Relaxed structures: Pnma LaAsTe(001) on Fd-3m MgAl2O4(100)

2 cells of LaAsTe(001) on 2 of MgAl2O4(100), with [010] along [001]; the film is strained by +2.1% and −3.6% in the plane and +0.5% along its normal. The learned potential PET-MAD placed the film on the substrate, for up to three pairs of terminations. DFT then relaxed up to 6 Å on each side of the interface, with the rest of the substrate held and the rest of the film rigid, and the same atoms of each slab alone.

The interface (36 Al, 20 As, 20 La, 18 Mg, 72 O and 20 Te atoms), relaxed in r2SCAN+rVV10:
186
Lattice="5.7005 5.7005 0 -5.7005 5.7005 0 0 0 57.6" pbc="T T F"
O 1.285 3.203 6.508
O 1.285 8.903 6.508
Al -0.041 3.941 7.142
O -1.613 4.568 7.057
O 4.088 4.568 7.057
Al -0.041 9.642 7.142
Mg -2.949 3.095 7.679
Mg 2.751 3.095 7.679
O -0.086 1.124 8.753
Al -1.517 5.614 8.791
Al 4.183 5.614 8.791
O -0.086 6.825 8.753
O 0.094 4.374 8.883
O -2.915 6.973 8.858
O 2.785 6.973 8.858
O 0.094 10.075 8.883
O -2.986 4.439 9.128
O 2.715 4.439 9.128
Al -4.354 5.754 9.117
Al 1.347 5.754 9.117
Mg 0.008 2.702 9.922
Mg 0.008 8.403 9.922
O -1.615 5.713 10.801
O 4.086 5.713 10.801
O -4.141 5.779 10.92
O 1.56 5.779 10.92
Al -2.831 7.149 10.945
Al 2.87 7.149 10.945
O -1.575 2.849 11.046
Al -2.866 4.282 10.966
Al 2.835 4.283 10.966
O -1.575 8.55 11.046
O 1.573 2.844 11.068
O 1.573 8.545 11.068
Mg -0.061 5.698 11.968
Mg 5.639 5.698 11.968
O -2.85 4.122 12.859
O 2.85 4.122 12.859
O -2.85 7.279 12.859
O 2.85 7.279 12.859
Al -1.425 2.85 12.967
Al 1.425 2.85 12.967
Al -1.425 8.551 12.967
Al 1.425 8.551 12.967
O 0 1.578 13.076
O 0 4.122 13.076
O 0 7.279 13.076
O 0 9.823 13.076
Mg -2.85 5.7 13.975
Mg 2.85 5.7 13.975
O -1.272 2.85 14.874
O 1.272 2.85 14.874
O -1.272 8.551 14.874
O 1.272 8.551 14.874
Al 0 1.425 14.983
Al 0 4.275 14.983
Al 0 7.126 14.983
Al 0 9.976 14.983
O -4.429 5.7 15.091
O -1.272 5.701 15.091
O 1.272 5.7 15.091
O 4.429 5.7 15.091
Mg -2.85 2.85 15.991
Mg 2.85 2.85 15.991
O 0 1.272 16.89
O 0 4.429 16.89
O 0 6.972 16.89
O 0 10.129 16.89
Al -4.275 5.7 16.998
Al -1.425 5.7 16.998
Al 1.425 5.7 16.998
Al 4.275 5.7 16.998
O -2.85 4.429 17.107
O 2.85 4.429 17.107
O -2.85 6.972 17.107
O 2.85 6.972 17.107
Mg 0 2.85 18.006
Mg 0 8.551 18.006
O -4.122 5.7 18.905
O -1.578 5.7 18.905
O 1.578 5.701 18.905
O 4.122 5.7 18.905
Al -2.85 4.275 19.014
Al 2.85 4.275 19.014
Al -2.85 7.126 19.014
Al 2.85 7.126 19.014
O -1.578 2.85 19.122
O 1.578 2.85 19.122
O -1.578 8.551 19.122
O 1.578 8.551 19.122
Mg 0.001 5.716 19.976
Mg -0.012 11.35 20.086
O 2.868 4.146 20.942
O -2.844 7.28 20.931
O 2.855 7.269 20.947
Al -1.431 2.833 21.001
Al 1.45 2.889 20.995
O -2.863 4.125 20.96
O -0.024 4.127 21.038
Al -1.428 8.543 21.019
O 0.076 1.629 21.068
O 0.005 7.25 21.128
Al 1.43 8.54 21.054
O 0.022 9.715 21.151
Mg -2.814 5.715 22.118
Mg 2.995 5.726 22.164
Al -0.074 4.298 22.848
O 4.813 5.678 22.79
Al 0.08 1.446 22.936
O -1.255 2.84 22.941
O 1.217 2.975 22.906
Al -0.047 7.046 22.949
O -1.362 8.421 23.028
O 1.224 8.483 23.033
O -1.185 5.666 23.116
O 1.225 5.639 23.178
Al -0.177 9.813 23.244
O -4.023 6.269 23.574
Mg -3.034 8.182 24.125
Mg 2.874 8.387 24.184
O 3.227 6.577 24.67
Al 1.838 5.582 24.861
O 0.027 10.187 24.955
Al -4.377 5.601 25.24
O 2.349 3.981 25.346
O 0.524 1.388 25.797
Te -2.403 4.213 26.41
La 4.246 5.963 26.665
Te 0.523 6.71 26.681
La 0.945 3.325 27.137
As -2.56 7.11 28.175
As 0.372 9.898 28.241
As 3.587 3.789 29.048
As 0.754 0.886 29.133
Te 3.178 7.066 29.999
Te 0.273 4.252 30.169
La -2.896 4.562 30.198
La -0.039 7.428 30.162
La -0.051 1.733 32.156
La 2.799 4.584 32.156
Te -2.535 7.069 32.183
Te 0.315 9.92 32.183
As -2.122 3.753 33.328
As 0.729 6.603 33.328
As 0.266 4.299 34.187
As 3.116 7.149 34.187
Te 0.69 0.979 35.334
Te 3.54 3.829 35.334
La -1.798 6.313 35.365
La 1.052 9.163 35.365
La 1.054 3.464 37.356
Te -2.16 3.828 37.389
La 3.904 6.314 37.356
Te 0.69 6.678 37.389
As -2.584 7.147 38.537
As 0.266 9.997 38.537
As 0.734 0.904 39.395
As 3.584 3.755 39.395
Te 0.316 4.216 40.538
Te 3.166 7.067 40.538
La -2.899 4.583 40.568
La -0.049 7.434 40.568
La -0.051 1.733 42.565
La 2.799 4.584 42.565
Te -2.535 7.069 42.593
Te 0.315 9.92 42.593
As -2.122 3.753 43.737
As 0.729 6.603 43.737
As 0.266 4.299 44.596
As 3.116 7.149 44.596
Te 0.69 0.979 45.743
Te 3.54 3.829 45.743
La -1.798 6.313 45.774
La 1.052 9.163 45.774
Te -2.057 3.729 47.621
Te 0.793 6.58 47.621
La 1.109 3.414 47.881
La 3.959 6.264 47.881
As -2.58 7.103 48.971
As 0.27 9.953 48.971
As 0.806 0.864 49.937
As 3.657 3.714 49.937
La -2.726 4.405 50.562
La 0.124 7.255 50.562
Te 0.282 4.248 51.156
Te 3.132 7.098 51.156

The strained slab of Pnma LaAsTe(001) alone (20 As, 20 La and 20 Te atoms), relaxed in r2SCAN+rVV10:
60
Lattice="5.7005 5.7005 0 -5.7005 5.7005 0 0 0 38.4" pbc="T T F"
Te -2.127 3.779 7.083
Te 0.723 6.629 7.084
La 0.92 3.582 7.542
La 3.77 6.432 7.542
As -2.601 7.103 8.226
As 0.25 9.953 8.226
As 0.745 0.908 9.231
As 3.595 3.758 9.231
La -2.917 4.569 10.3
La -0.067 7.419 10.3
Te 0.259 4.242 10.503
Te 3.11 7.092 10.503
La -0.009 1.664 12.395
La 2.842 4.514 12.395
Te -2.493 7 12.423
Te 0.358 9.85 12.423
As -2.079 3.683 13.568
As 0.771 6.534 13.568
As 0.309 4.229 14.426
As 3.159 7.08 14.426
Te 0.733 0.909 15.573
Te 3.583 3.76 15.573
La -1.755 6.244 15.604
La 1.095 9.094 15.604
La 1.097 3.394 17.595
Te -2.117 3.758 17.628
La 3.947 6.245 17.595
Te 0.733 6.608 17.628
As -2.541 7.077 18.777
As 0.309 9.928 18.777
As 0.776 0.835 19.634
As 3.627 3.685 19.634
Te 0.359 4.147 20.777
La -2.856 4.514 20.808
Te 3.209 6.997 20.777
La -0.006 7.364 20.808
La -0.009 1.664 22.805
La 2.842 4.514 22.805
Te -2.493 7 22.832
Te 0.358 9.85 22.832
As -2.079 3.683 23.977
As 0.771 6.534 23.977
As 0.309 4.229 24.835
As 3.159 7.08 24.835
Te 0.733 0.909 25.982
Te 3.583 3.76 25.982
La -1.755 6.244 26.014
La 1.095 9.094 26.014
Te -2.014 3.66 27.861
Te 0.836 6.51 27.861
La 1.152 3.344 28.12
La 4.002 6.194 28.12
As -2.537 7.033 29.211
As 0.313 9.883 29.211
As -4.851 6.495 30.176
As -2.001 9.345 30.176
La -2.683 4.335 30.801
La 0.167 7.185 30.801
Te 0.325 4.178 31.395
Te 3.175 7.028 31.395
